Relaxed point defects in BiPr7O8I8 (P4mm)

Each is one defect in a periodic cell, named by the atoms that it adds and removes. Nearby atoms may have rearranged, and its site needn't be the most stable one. Unless it was free, the lattice is the bulk crystal's, which may come from another functional.

I in place of one Bi atom (BiI17O16Pr14, charge -3, atomic moments summing to 0.7 μB), loosely relaxed in r2SCAN+rVV10:
48
Lattice="-8.183 -8.183 0 8.183 -8.183 0 0 -8.183 9.2128" pbc="T T T"
O 2.043 -12.259 0.024
O 4.06 -10.238 0.02
O -2.031 -8.192 -0.001
O -4.079 -6.141 0.027
O -2.055 -4.124 0.022
Pr -4.104 -12.286 1.133
Bi -0.009 -8.191 1.086
Pr -0.031 -12.334 1.175
Pr 4.084 -12.28 1.179
Pr -4.161 -8.213 1.177
Pr 4.134 -8.171 1.176
Pr 0.011 -4.049 1.18
I 0.036 -16.371 2.187
I -1.985 -10.163 3.034
I 2.046 -10.249 3.049
I 1.969 -6.213 3.029
I 2.2 -14.153 3.141
I 5.978 -10.391 3.12
I -2.062 -6.146 3.058
I -2.399 -13.984 3.19
I -5.815 -10.593 3.206
I -0.005 -20.407 6.088
I -4.037 -16.361 6.087
I 4.021 -16.382 6.089
I -0.024 -12.338 6.09
I -0.008 -8.197 6.094
I -0.011 -16.382 6.171
I -4.098 -12.278 6.236
I 4.081 -12.28 6.163
Pr -2.065 -18.427 8.025
Pr 2.057 -18.441 8.048
Pr 6.174 -14.373 8.035
Pr 2.045 -14.32 8.018
Pr 1.993 -10.195 8.033
Pr -6.181 -14.363 8.053
Pr -2.076 -14.312 8.052
Pr -2.014 -10.198 8.064
O -0.009 -22.294 9.022
O -5.928 -16.375 9.013
O 5.922 -16.369 9.032
O -0.004 -10.445 9.036
O -2.057 -20.436 9.188
O -4.076 -18.424 9.19
O -0.008 -18.39 9.208
O 2.007 -16.376 9.205
O -0.01 -14.358 9.207
O 4.052 -14.33 9.184
O 2.037 -12.313 9.186

Pr in place of one O atom (Bi2I16O15Pr15, charge +1, atomic moments summing to 1.3 μB), relaxed in r2SCAN+rVV10:
48
Lattice="-8.183 -8.183 0 8.183 -8.183 0 0 -8.183 9.2128" pbc="T T T"
O -4.1 -10.215 0.047
O 4.082 -6.15 0.046
O 4.128 -10.233 0.08
O -6.159 -8.25 0.093
O -1.986 -8.16 0.071
O 6.197 -8.206 0.069
O 2.023 -8.115 0.094
O 0.013 -6.173 0.102
O -4.055 -6.132 0.08
O -1.986 -4.091 0.089
O 2.033 -4.091 0.074
O 0.014 -2.01 0.102
Bi 0.02 -16.354 1.144
Bi 0.02 -8.195 1.145
Pr -4.041 -12.274 1.202
Pr 4.159 -12.274 1.3
Pr -4.078 -8.197 1.31
Pr 4.105 -8.167 1.309
Pr 0.03 -4.091 1.354
Pr -0.041 -12.274 1.46
I 2.069 -14.252 3.049
I -2.059 -14.276 3.117
I -2.06 -10.271 3.115
I 2.064 -10.293 3.053
I -5.982 -10.156 3.056
I 6.021 -10.076 3.05
I -2.163 -6.286 3.053
I 2.201 -6.209 3.055
I -0.075 -20.458 4.742
I -4.05 -16.372 6.14
I 4.134 -16.358 6.139
I 0.026 -16.396 6.181
I -0.023 -12.278 6.202
I 4.114 -12.276 6.195
I 0.025 -8.152 6.182
I -4.228 -12.274 6.251
Pr 0.12 -20.457 7.564
Pr 2.223 -18.2 8.034
Pr -5.96 -14.531 8.033
Pr -2.149 -18.285 8.052
Pr 6.034 -14.446 8.052
Pr -2.015 -14.289 8.102
Pr 2.04 -14.279 8.081
Pr -2.015 -10.26 8.102
Pr 2.04 -10.27 8.081
O -1.942 -20.457 9.124
O 0.055 -22.453 9.166
O 0.055 -18.46 9.167

Pr in place of one O atom (Bi2I16O15Pr15, charge +3), loosely relaxed in r2SCAN+rVV10:
48
Lattice="-8.183 -8.183 0 8.183 -8.183 0 0 -8.183 9.2128" pbc="T T T"
O 2.046 -12.225 0.015
O -2.116 -12.141 0.013
O -2.002 -8.198 0.048
O -4.138 -6.232 0.049
O -4.477 -9.99 0.219
Bi 0.099 -8.214 1.085
Pr -0.119 -4.395 1.065
Pr -4.083 -12.318 1.214
Pr 4.104 -12.249 1.164
Pr -0.008 -12.087 1.238
Pr -6.527 -9.913 1.225
Pr 4.109 -8.158 1.2
Bi -0.266 -15.748 1.303
Pr -3.774 -8.012 1.463
I 6.448 -10.237 2.884
I 2 -6.094 3.005
I 2.053 -14.337 3.051
I -1.931 -10.183 3.123
I 2.187 -10.25 3.107
I -2.319 -14.105 3.228
I -2.006 -6.021 3.183
I -5.732 -10.383 3.939
I -0.084 -12.454 5.951
I 4.169 -12.296 6.028
I -0.045 -16.401 6.108
I -0.024 -20.45 6.204
I -4.169 -16.43 6.184
I 4.189 -16.307 6.183
I 0.035 -8.142 6.159
I -4.057 -12.369 6.284
Pr 1.924 -10.523 7.349
Pr -2.11 -14.408 7.925
Pr 2.091 -14.362 7.949
Pr -2.07 -18.355 8.015
Pr 2.098 -18.408 7.957
Pr 6.089 -14.218 7.953
Pr -2.018 -10.209 8.036
Pr -6.163 -14.246 8.064
O 0.098 -10.466 8.935
O -0.006 -14.477 9.075
O -2.071 -12.375 9.128
O 2.043 -12.223 9.139
O -0.061 -22.262 9.191
O 4.135 -18.371 9.208
O 0.019 -18.325 9.164
O 2.058 -16.372 9.183
O 6.19 -16.256 9.198
O 4.088 -14.292 9.189

Pr in place of one O atom (Bi2I16O15Pr15, charge +5), loosely relaxed in r2SCAN+rVV10:
48
Lattice="-8.183 -8.183 0 8.183 -8.183 0 0 -8.183 9.2128" pbc="T T T"
O -2.009 -4.091 0.043
Pr -0.09 -12.274 0.583
Bi 0.023 -16.407 0.966
Bi 0.024 -8.14 0.966
Pr -4.092 -12.274 1.106
Pr -4.1 -8.191 1.116
Pr 4.082 -8.174 1.118
Pr 0.061 -4.091 1.25
Pr 4.3 -12.274 1.287
I -1.981 -14.253 2.93
I 2.083 -14.269 2.873
I -1.979 -10.29 2.936
I 2.081 -10.282 2.88
I -6.045 -10.21 3.011
I 6.156 -10.18 3.031
I -2.03 -6.188 3.027
I 2.133 -6.161 3.01
Pr 0.094 -12.272 3.974
I -4.041 -16.406 5.971
I 4.147 -16.33 5.974
I -0.002 -16.168 5.974
I 3.976 -12.273 5.999
I 0 -8.38 5.977
I -4.05 -12.275 6.118
I 0.147 -20.453 6.188
I -0.072 -12.273 6.804
Pr 2.108 -18.14 7.641
Pr -6.074 -14.591 7.641
Pr -2.089 -18.335 7.795
Pr 6.094 -14.396 7.795
Pr 2.119 -14.305 7.996
Pr 2.12 -10.243 7.997
Pr -2.128 -14.336 8.053
Pr -2.129 -10.212 8.053
O 0.097 -22.563 8.906
O 0.097 -18.35 8.907
O -2.082 -20.458 8.953
O 3.934 -18.504 9.146
O -4.031 -18.387 9.126
O -6.137 -16.38 9.1
O -2.023 -16.387 9.139
O 2.045 -16.351 9.1
O 6.159 -16.345 9.14
O 4.151 -14.344 9.126
O -4.248 -14.227 9.145
O 0.007 -14.365 9.187
O 2.064 -12.274 9.195
O 0.008 -10.182 9.186

Pr in place of one O atom (Bi2I16O15Pr15, charge -1), loosely relaxed in r2SCAN+rVV10:
48
Lattice="-8.183 -8.183 0 8.183 -8.183 0 0 -8.183 9.2128" pbc="T T T"
O -4.12 -10.22 0.047
O 4.063 -6.146 0.047
O 4.143 -10.249 0.073
O -6.192 -8.261 0.115
O 6.213 -8.224 0.078
O -1.97 -8.141 0.079
O 1.992 -8.104 0.119
O 0.01 -6.158 0.124
O -4.041 -6.116 0.072
O -1.977 -4.091 0.097
O 2.022 -4.092 0.087
O 0.01 -2.026 0.124
Bi 0.015 -16.325 1.164
Pr -4.006 -12.275 1.173
Bi 0.015 -8.224 1.166
Pr 4.132 -12.274 1.279
Pr -4.08 -8.19 1.257
Pr 4.104 -8.176 1.259
Pr -0.042 -12.274 1.41
Pr 0.024 -4.091 1.374
I -2.054 -14.283 3.121
I 2.057 -14.252 3.053
I -2.057 -10.266 3.118
I 2.056 -10.295 3.061
I -5.941 -10.152 3.057
I 5.974 -10.092 3.061
I -2.209 -6.273 3.063
I 2.24 -6.213 3.058
I -0.052 -20.458 4.716
I -4.031 -16.364 6.131
I 4.153 -16.361 6.13
I 0.035 -16.346 6.175
I -0.02 -12.277 6.207
I 4.069 -12.273 6.201
I 0.037 -8.21 6.176
I -4.177 -12.268 6.258
Pr 0.117 -20.457 7.541
Pr -2.119 -18.292 8.027
Pr 2.207 -18.195 7.998
Pr -5.977 -14.534 7.997
Pr 6.064 -14.439 8.027
Pr -2.007 -14.284 8.116
Pr 2.031 -14.28 8.11
Pr -2.007 -10.264 8.115
Pr 2.032 -10.27 8.109
O -1.959 -20.457 9.132
O 0.05 -22.516 9.204
O 0.05 -18.397 9.204

Pr in place of one O atom (Bi2I16O15Pr15, charge +2, atomic moments summing to 0.6 μB), loosely relaxed in r2SCAN+rVV10:
48
Lattice="-8.183 -8.183 0 8.183 -8.183 0 0 -8.183 9.2128" pbc="T T T"
O -2.108 -12.172 0.027
O 2.045 -12.236 0.028
O 4.133 -10.18 0.022
O -1.989 -8.198 0.007
O -4.124 -6.229 0.028
O -4.407 -10.052 0.125
Bi 0.078 -8.208 1.076
Pr -0.097 -4.35 1.053
Pr -4.111 -12.298 1.203
Pr 4.111 -12.258 1.154
Pr -0.016 -12.137 1.236
Pr -6.558 -9.851 1.248
Pr 4.105 -8.142 1.218
Bi -0.334 -15.699 1.399
Pr -3.811 -8.053 1.394
I 6.478 -10.206 2.883
I 1.933 -6.107 3
I 2.085 -14.325 3.065
I 2.197 -10.253 3.107
I -1.906 -10.156 3.097
I -2.036 -6.023 3.135
I -2.534 -13.999 3.364
I -5.657 -10.43 3.899
I -0.053 -12.442 5.961
I 4.184 -12.308 6.02
I -0.025 -16.415 6.107
I -0.021 -20.443 6.192
I -4.155 -16.424 6.172
I 4.194 -16.313 6.193
I 0.055 -8.157 6.157
I -4.069 -12.345 6.349
Pr 1.981 -10.53 7.396
Pr -2.093 -14.395 7.92
Pr 2.091 -14.37 7.949
Pr -2.09 -18.379 8.033
Pr 2.095 -18.415 7.988
Pr 6.101 -14.235 7.97
Pr -2.004 -10.188 8.05
Pr -6.163 -14.268 8.069
O 0.125 -10.468 8.867
O -0.033 -22.276 9.13
O 0.002 -14.47 9.064
O -2.065 -12.359 9.122
O 2.046 -12.254 9.122
O 0.013 -18.347 9.176
O 2.054 -16.375 9.194
O 6.167 -16.266 9.206
O 4.085 -14.298 9.195

Pr in place of one O atom (Bi2I16O15Pr15, charge +4, atomic moments summing to 0.4 μB), loosely relaxed in r2SCAN+rVV10:
48
Lattice="-8.183 -8.183 0 8.183 -8.183 0 0 -8.183 9.2128" pbc="T T T"
O -2.011 -4.091 0
Pr -0.02 -12.274 0.632
Bi 0.023 -16.394 0.969
Bi 0.024 -8.155 0.97
Pr -4.079 -12.274 1.086
Pr -4.088 -8.187 1.124
Pr 4.095 -8.18 1.123
Pr 4.221 -12.275 1.177
Pr 0.047 -4.091 1.229
I 2.066 -14.26 2.88
I 2.065 -10.291 2.884
I -2.014 -14.286 2.955
I -2.007 -10.265 2.953
I -6.044 -10.213 2.986
I 6.11 -10.19 2.998
I -2.075 -6.174 2.999
I 2.138 -6.156 2.983
Pr 0.041 -12.278 3.936
I -4.055 -16.377 6.001
I 4.13 -16.352 6.001
I 0.016 -16.183 5.988
I 3.959 -12.275 6.006
I 0.016 -8.359 5.989
I 0.094 -20.455 6.103
I -4.024 -12.27 6.096
I -0.034 -12.274 6.76
Pr 2.105 -18.259 7.726
Pr -6.078 -14.472 7.726
Pr -2.072 -18.361 7.806
Pr 6.111 -14.37 7.806
Pr -2.105 -14.357 8.034
Pr 2.126 -14.338 8.004
Pr -2.105 -10.191 8.033
Pr 2.126 -10.21 8.003
O 0.06 -22.576 8.94
O 0.061 -18.338 8.939
O -2.059 -20.457 8.961
O -4.031 -18.383 9.133
O 4.007 -18.442 9.14
O -6.14 -16.354 9.124
O -2.012 -16.395 9.148
O 2.044 -16.377 9.124
O 6.17 -16.336 9.147
O -4.176 -14.29 9.139
O 4.152 -14.349 9.133
O 0.017 -14.375 9.183
O 2.066 -12.274 9.18
O 0.017 -10.174 9.182

Pr in place of one I atom (Bi2I15O16Pr15, charge +2), relaxed in r2SCAN+rVV10:
48
Lattice="-8.183 -8.183 0 8.183 -8.183 0 0 -8.183 9.2128" pbc="T T T"
O -2.005 -8.16 0.049
O 6.179 -8.209 0.049
O -0.022 -6.176 0.046
O -0.021 -2.01 0.047
O 0.024 -14.366 0.053
O -2.025 -12.275 0.088
O -4.087 -10.216 0.094
O 0.023 -10.185 0.052
O -6.178 -8.163 0.051
O 2.005 -8.207 0.053
O 4.097 -6.153 0.095
O 2.038 -4.093 0.099
Pr 4.087 -12.276 1.023
Bi -0.001 -16.373 1.111
Bi -0.002 -8.179 1.112
Pr -0.001 -12.275 1.234
Pr -4.091 -8.187 1.235
Pr 4.093 -8.183 1.236
Pr 0.002 -4.093 1.233
Pr -4.088 -12.275 1.312
I -2.044 -14.332 3.129
I 2.098 -14.274 3.098
I 2.104 -10.286 3.101
I 6.061 -10.297 3.122
I -6.14 -10.24 3.128
I -2.042 -10.221 3.125
I -2.123 -6.071 3.122
I 2.045 -6.127 3.129
Pr 4.067 -12.276 4.718
I -0.298 -20.458 6.125
I -4.098 -16.669 6.119
I 4.084 -16.051 6.117
I -4.084 -12.271 6.136
I 0.359 -12.276 6.098
I 0.001 -16.362 6.167
I -0.005 -8.191 6.17
Pr 2.026 -18.39 7.993
Pr -6.158 -14.345 7.99
Pr -2.025 -14.344 7.993
Pr -2.024 -10.209 7.992
Pr -2.064 -18.43 8.123
Pr 2.07 -14.301 8.132
Pr 6.121 -14.304 8.125
Pr 2.07 -10.251 8.128
O 1.994 -20.459 9.128
O 4.093 -18.362 9.133
O -4.091 -14.373 9.134
O -1.995 -12.276 9.135

Pr in place of one I atom (Bi2I15O16Pr15, charge +4), relaxed in r2SCAN+rVV10:
48
Lattice="-8.183 -8.183 0 8.183 -8.183 0 0 -8.183 9.2128" pbc="T T T"
O -2.027 -12.321 0.063
O 2.032 -12.323 0.062
O -4.136 -10.217 0.057
O 0.005 -10.174 0.126
O 4.136 -10.21 0.065
O -1.987 -8.184 0.123
O 1.99 -8.184 0.123
O -4.136 -6.153 0.058
O 0.006 -6.195 0.124
O 4.136 -6.158 0.065
O -2.027 -4.048 0.062
O 2.032 -4.047 0.06
Bi 0.001 -16.367 0.805
Pr -4.092 -12.276 1.253
Pr 0.002 -12.276 1.259
Pr 4.092 -12.276 1.251
Pr -4.092 -8.185 1.255
Bi 0.006 -8.184 1.27
Pr 4.089 -8.184 1.263
Pr 0.002 -4.093 1.258
I -1.991 -14.371 3.019
I 1.993 -14.371 3.019
I -6.186 -10.178 3.02
I 6.191 -10.177 3.019
I -2.126 -10.302 3.142
I 2.13 -10.322 3.148
I -2.13 -6.063 3.141
I 2.125 -6.045 3.147
Pr -0.001 -16.367 4.554
I -0.008 -19.657 5.985
I -3.27 -16.364 5.986
I 3.269 -16.366 5.971
I -0.004 -13.075 5.985
I -0.005 -8.185 6.067
I -4.093 -12.28 6.18
I 4.093 -12.274 6.179
Pr -6.089 -14.275 7.98
Pr 6.093 -14.275 7.984
Pr -2.091 -10.277 7.983
Pr 2.094 -10.278 7.979
Pr -2.067 -18.438 8.215
Pr 2.076 -18.443 8.209
Pr -2.067 -14.296 8.214
Pr 2.076 -14.293 8.207
O 0.002 -22.501 9.081
O -6.133 -16.368 9.079
O 6.133 -16.367 9.082
O 0.001 -10.234 9.081

Pr in place of one I atom (Bi2I15O16Pr15, charge -2, atomic moments summing to 0.7 μB), relaxed in r2SCAN+rVV10:
48
Lattice="-8.183 -8.183 0 8.183 -8.183 0 0 -8.183 9.2128" pbc="T T T"
O 0.014 -10.195 0.021
O -2.005 -8.176 0.02
O 2.023 -8.169 0.017
O 0.021 -6.18 0.014
O -2.053 -12.279 0.101
O -4.098 -10.242 0.105
O 4.077 -6.131 0.08
O 2.056 -4.114 0.081
Pr 4.088 -12.28 1.069
Bi 0.008 -8.185 1.113
Pr -4.098 -12.282 1.248
Pr 0.068 -12.33 1.17
Pr 4.14 -8.21 1.2
Pr -4.136 -8.117 1.176
Pr -0.026 -4.07 1.197
Bi 0.006 -16.294 2.055
I 1.976 -10.145 3.031
I -2.088 -10.259 3.088
I -1.935 -6.254 3.053
I 2.106 -6.068 3.132
I -2.039 -14.249 3.18
I 2.453 -13.928 3.211
I 5.717 -10.711 3.235
I -6.107 -10.207 3.153
Pr -0.636 -16.96 4.95
I -3.84 -16.412 6.049
I -0.058 -20.182 6.059
I 3.985 -16.318 6.117
I 0.06 -12.376 6.123
I -4.076 -12.264 6.145
I 0.035 -8.16 6.096
I 4.092 -12.267 6.307
Pr 2.054 -18.376 8.005
Pr -6.154 -14.348 7.975
Pr -2.005 -14.327 8
Pr -2.075 -18.441 8.149
Pr 2.077 -14.298 8.078
Pr 6.146 -14.34 8.06
Pr -1.973 -10.168 8.054
Pr 2.019 -10.217 8.085
O 0.017 -22.258 8.941
O -5.903 -16.347 8.975
O 2.061 -20.429 9.136
O 5.972 -16.342 9.08
O -4.054 -14.313 9.141
O 0.02 -10.388 9.119
O 4.091 -18.387 9.179
O -2.015 -12.289 9.175

Pr in place of one I atom (Bi2I15O16Pr15, charge -4), relaxed in r2SCAN+rVV10:
48
Lattice="-8.183 -8.183 0 8.183 -8.183 0 0 -8.183 9.2128" pbc="T T T"
O -2.068 -12.287 0.034
O 2.066 -12.321 0.001
O -4.124 -10.284 0.013
O -2.325 -8.231 0.03
O 6.122 -8.206 0.03
O -4.132 -6.137 0.035
O 4.115 -10.283 0.097
O 2.239 -8.241 0.059
O 4.106 -6.126 0.121
O -0.034 -5.881 0.091
O -2.077 -4.081 0.061
O 2.059 -4.044 0.09
Bi -0.019 -8.195 0.657
Bi 0.045 -16.332 1.066
Pr -0.011 -12.308 1.191
Pr 4.086 -12.297 1.237
Pr -4.086 -12.276 1.259
Pr -4.18 -8.209 1.295
Pr 4.137 -8.202 1.266
Pr 0.002 -3.997 1.271
I 1.964 -14.228 3.014
I -2.037 -14.325 3.129
I -2.108 -10.306 3.134
I 2.12 -10.333 3.118
I 6.153 -10.232 3.14
I -2.127 -6.105 3.128
I 2.107 -6.06 3.132
I -6.048 -10.211 3.186
Pr 3.737 -15.688 5.114
I 0.465 -16.308 5.876
I -0.019 -20.48 6.139
I -4.002 -16.436 6.139
I 0.001 -8.222 6.145
I -4.046 -12.35 6.198
I 4.04 -12.393 6.179
I -0.009 -12.301 6.18
Pr 2.153 -18.391 8.033
Pr 6.038 -14.392 8.01
Pr -6.109 -14.312 8.026
Pr 2.057 -10.296 8.033
Pr -2.101 -10.226 8.033
Pr -2.057 -18.445 8.089
Pr -2.011 -14.353 8.147
Pr 2.085 -14.363 8.136
O 0.015 -18.638 9.138
O 0.027 -22.53 9.198
O -6.172 -16.39 9.165
O 0.009 -10.234 9.181

Pr in place of one I atom (Bi2I15O16Pr15, charge +3, atomic moments summing to 0.4 μB), loosely relaxed in r2SCAN+rVV10:
48
Lattice="-8.183 -8.183 0 8.183 -8.183 0 0 -8.183 9.2128" pbc="T T T"
O 0.036 -14.366 0.079
O -2.036 -12.275 0.111
O -4.089 -10.225 0.113
O 0.035 -10.184 0.08
O 2.002 -8.217 0.079
O 6.181 -8.219 0.078
O -6.181 -8.15 0.079
O -2.001 -8.148 0.076
O -0.033 -6.181 0.075
O 4.094 -6.143 0.116
O 2.044 -4.092 0.115
O -0.032 -2.003 0.076
Pr 4.09 -12.276 0.93
Bi 0 -16.37 1.155
Bi -0.001 -8.181 1.155
Pr -0.004 -4.092 1.249
Pr 0.004 -12.275 1.252
Pr -4.09 -8.179 1.251
Pr 4.091 -8.189 1.254
Pr -4.089 -12.275 1.367
I -2.021 -14.343 3.14
I 2.128 -14.234 3.054
I 2.128 -10.315 3.05
I 6.052 -10.321 3.061
I -6.15 -10.222 3.141
I -2.025 -10.209 3.142
I -2.133 -6.054 3.063
I 2.033 -6.144 3.143
Pr 4.077 -12.278 4.784
I -0.543 -20.46 6.045
I 4.09 -15.847 6.044
I 0.543 -12.281 6.04
I -4.093 -16.898 6.052
I -4.087 -12.271 6.112
I -0.002 -16.358 6.168
I -0.002 -8.187 6.166
Pr 2.011 -18.375 7.979
Pr -6.172 -14.359 7.978
Pr -2.01 -14.357 7.979
Pr -2.01 -10.193 7.981
Pr -2.041 -18.407 8.187
Pr 2.045 -14.323 8.188
Pr 6.142 -14.327 8.188
Pr 2.045 -10.226 8.187
O 1.981 -20.459 9.077
O 4.09 -18.348 9.082
O -4.092 -14.386 9.08
O -1.979 -12.276 9.081

Pr in place of one I atom (Bi2I15O16Pr15, charge +1, atomic moments summing to 0.5 μB), loosely relaxed in r2SCAN+rVV10:
48
Lattice="-8.183 -8.183 0 8.183 -8.183 0 0 -8.183 9.2128" pbc="T T T"
O -4.103 -10.204 0.036
O 0.009 -10.188 0.013
O -6.183 -8.171 0.028
O -2.01 -8.166 0.032
O 2.009 -8.203 0.031
O -0.021 -6.179 0.042
O 2.028 -4.075 0.044
O -0.004 -1.996 0.026
O 0.026 -14.358 0.063
O -2.024 -12.258 0.06
O 6.175 -8.211 0.063
O 4.082 -6.166 0.081
Bi 0.006 -16.377 1.111
Pr 4.071 -12.244 1.1
Bi 0.001 -8.197 1.091
Pr -4.096 -12.268 1.246
Pr -0.003 -12.25 1.234
Pr -4.103 -8.194 1.209
Pr 0.011 -4.076 1.211
Pr 4.074 -8.19 1.255
I -1.995 -6.191 3.028
I -2.03 -14.329 3.097
I 2.147 -14.248 3.14
I -6.144 -10.225 3.1
I -2.052 -10.203 3.092
I 2.023 -6.11 3.093
I 6.051 -10.356 3.18
I 2.131 -10.33 3.192
Pr 4.372 -12.656 4.926
I -0.294 -20.509 6.115
I 4.119 -16.071 6.094
I -4.101 -16.38 6.172
I 0.006 -16.361 6.156
I 0.09 -12.276 6.169
I -4.133 -12.208 6.155
I -0.015 -8.176 6.169
Pr -2.094 -18.421 8.044
Pr 2.026 -18.387 7.999
Pr -6.145 -14.326 8.01
Pr -2.048 -14.32 8.012
Pr -2.033 -10.217 8.013
Pr 2.073 -10.247 8.031
Pr 2.061 -14.289 8.084
Pr 6.112 -14.303 8.124
O 1.997 -20.437 9.158
O 4.08 -18.358 9.16
O -4.103 -14.334 9.202
O -2.021 -12.26 9.19

Pr in place of one I atom (Bi2I15O16Pr15, charge -1, atomic moments summing to 1.2 μB), relaxed in r2SCAN+rVV10:
48
Lattice="-8.183 -8.183 0 8.183 -8.183 0 0 -8.183 9.2128" pbc="T T T"
O -2.065 -12.274 0.038
O -4.092 -10.255 0.038
O 4.109 -10.187 0.027
O 2.015 -8.173 0.045
O 0.012 -6.177 0.041
O -2.003 -4.078 0.017
O 6.129 -8.172 0.141
O 4.088 -6.162 0.097
O 2.027 -4.102 0.099
O 0.011 -2.056 0.144
Pr 0.033 -12.264 1.137
Pr 4.074 -12.296 1.147
Pr -4.081 -8.153 1.13
Bi -0.017 -8.202 1.107
Pr -4.079 -12.264 1.232
Pr 4.072 -8.2 1.283
Pr -0.019 -4.12 1.275
Bi -0.109 -16.472 1.455
I 2.069 -14.296 3.1
I -1.996 -14.24 3.144
I -6.076 -10.176 3.136
I -2.074 -10.246 3.066
I 1.992 -10.246 3.077
I -2.056 -6.222 3.079
I 5.78 -10.627 3.227
I 2.097 -6.075 3.156
Pr -0.513 -16.851 4.825
I 0.009 -20.203 6.045
I -3.836 -16.35 6.03
I 4.079 -16.337 6.202
I 0.035 -12.285 6.199
I 4.055 -12.309 6.244
I -4.038 -12.219 6.164
I -0.003 -8.185 6.152
Pr -2.056 -18.424 8.021
Pr 2.072 -18.373 8.006
Pr -6.127 -14.313 7.969
Pr -2.004 -14.304 7.998
Pr 2.069 -14.302 8.099
Pr 6.153 -14.327 8.092
Pr -2.007 -10.193 8.127
Pr 2.04 -10.219 8.091
O -5.866 -16.342 8.942
O 0.027 -22.239 8.956
O 2.083 -20.41 9.172
O 0.012 -18.349 9.192
O -1.981 -16.358 9.188
O -4.04 -14.286 9.171

Pr in place of one I atom (Bi2I15O16Pr15, charge -3, atomic moments summing to 0.2 μB), relaxed in r2SCAN+rVV10:
48
Lattice="-8.183 -8.183 0 8.183 -8.183 0 0 -8.183 9.2128" pbc="T T T"
O 0.014 -10.38 0.019
O -2.201 -8.169 0.026
O 2.189 -8.164 0.002
O 0.022 -5.997 0.006
O -2.064 -12.306 0.119
O -4.127 -10.256 0.124
O 4.097 -6.119 0.085
O 2.07 -4.093 0.087
Bi 0.007 -8.181 0.768
Pr 4.087 -12.275 1.098
Pr 0.072 -12.377 1.199
Pr 4.176 -8.211 1.214
Pr -4.202 -8.114 1.203
Pr -0.026 -4.016 1.216
Pr -4.099 -12.286 1.269
Bi 0.072 -16.308 2.121
I 1.969 -10.119 2.999
I -1.938 -6.237 3.008
I -2.101 -10.272 3.081
I 2.115 -6.064 3.127
I -2.024 -14.279 3.202
I -6.113 -10.234 3.21
I 2.476 -13.871 3.286
I 5.695 -10.684 3.263
Pr -0.628 -16.993 5.004
I -3.827 -16.409 6.044
I -0.065 -20.207 6.059
I 3.999 -16.319 6.101
I 0.05 -12.369 6.101
I -4.08 -12.269 6.146
I 0.031 -8.154 6.068
I 4.104 -12.264 6.325
Pr 2.053 -18.388 8.028
Pr -6.154 -14.34 7.961
Pr -2.021 -14.318 8.038
Pr -1.979 -10.17 8.04
Pr 2.082 -14.286 8.092
Pr 6.148 -14.342 8.064
Pr 2.026 -10.227 8.064
Pr -2.082 -18.443 8.189
O 0.021 -22.282 8.941
O -5.905 -16.351 8.926
O 2.076 -20.456 9.15
O 5.986 -16.348 9.067
O 0.023 -10.384 9.076
O 4.111 -18.402 9.186
O -4.091 -14.291 9.156
O -2.035 -12.258 9.189

Bi in place of one O atom (Bi3I16O15Pr14, charge +1), loosely relaxed in r2SCAN+rVV10:
48
Lattice="-8.183 -8.183 0 8.183 -8.183 0 0 -8.183 9.2128" pbc="T T T"
O 2.008 -12.274 0.027
O -2.027 -12.23 0.007
O 4.077 -10.209 0.019
O -4.163 -6.297 0.032
O 6.153 -8.158 0.15
O -0.042 -14.308 0.209
Bi 0.05 -8.166 1.007
Pr -0.04 -4.224 0.979
Pr -4.165 -12.224 1.071
Pr 4.085 -12.293 1.173
Pr 3.994 -8.167 1.206
Pr -0.017 -12.135 1.263
Bi -6.847 -9.602 1.318
Pr -3.826 -8.257 1.281
Bi -0.638 -15.784 1.806
I -2.055 -6.066 3.015
I 1.937 -6.013 2.973
I 2.064 -14.292 3.079
I 6.081 -10.278 3.055
I 2.15 -10.242 3.073
I -1.689 -10.003 3.09
I -2.52 -13.721 3.37
I -5.212 -10.193 3.733
I 0.013 -16.435 5.989
I -0.043 -12.364 5.999
I 4.201 -12.353 6.03
I -4.152 -16.349 6.137
I 0.036 -20.522 6.175
I 4.282 -16.284 6.246
I -4.168 -12.369 6.34
I 0.087 -8.129 6.253
Pr 2.106 -10.462 7.65
Pr -2.01 -18.438 7.922
Pr -2.1 -14.373 7.916
Pr 2.092 -14.384 7.852
Pr 2.077 -18.439 7.978
Pr -2.061 -10.212 8.026
Pr 6.156 -14.301 8.08
Pr -6.211 -14.318 8.176
O 0.045 -10.452 8.788
O 0.003 -14.417 9
O 2.071 -12.372 8.965
O -4.045 -18.368 9.062
O -1.946 -16.393 9.126
O 2.042 -16.375 9.117
O -2.108 -12.345 9.118
O 0.034 -18.356 9.154
O 4.096 -14.326 9.191

Bi in place of one O atom (Bi3I16O15Pr14, charge +3), loosely relaxed in r2SCAN+rVV10:
48
Lattice="-8.183 -8.183 0 8.183 -8.183 0 0 -8.183 9.2128" pbc="T T T"
O -1.968 -8.203 0.04
O 2.095 -8.203 0.035
Bi 0.323 -16.389 0.463
Pr -4.076 -12.276 1.115
Pr 4.108 -12.311 1.117
Pr 0.038 -12.236 1.141
Bi 0.092 -8.203 1.116
Pr 0.038 -4.17 1.137
Pr 4.186 -8.204 1.161
Pr -3.911 -8.203 1.269
I -2.06 -10.282 3.049
I 2.131 -10.31 3.023
I -6.101 -10.235 3.042
I 2.123 -6.088 3.017
I 2.095 -14.333 3.056
I -2.063 -6.117 3.05
I -2.172 -14.178 3.21
I 6.021 -10.409 3.2
Bi -0.208 -16.371 3.346
I 0.015 -20.369 6.077
I 4.124 -16.385 6.117
I 0.016 -12.402 6.075
I -4.064 -12.252 6.095
I 4.125 -12.337 6.089
I 0.096 -8.202 6.07
I -4.082 -16.385 6.154
I 0.045 -16.388 6.438
Pr -6.094 -14.145 7.783
Pr 2.091 -10.444 7.778
Pr 6.176 -14.291 7.918
Pr -2.01 -10.298 7.915
Pr -2.048 -18.42 8.03
Pr 2.135 -18.405 8.013
Pr -2.048 -14.352 8.029
Pr 2.136 -14.368 8.011
O 0.074 -22.406 9.047
O 0.073 -10.368 9.039
O 2.092 -20.447 9.138
O 6.352 -16.388 9.093
O 2.092 -12.325 9.132
O -2.024 -20.446 9.178
O 0.043 -18.367 9.198
O 4.19 -18.405 9.187
O -4.182 -18.327 9.162
O -4.183 -14.445 9.167
O 0.043 -14.405 9.195
O 4.191 -14.367 9.187
O -2.026 -12.328 9.176
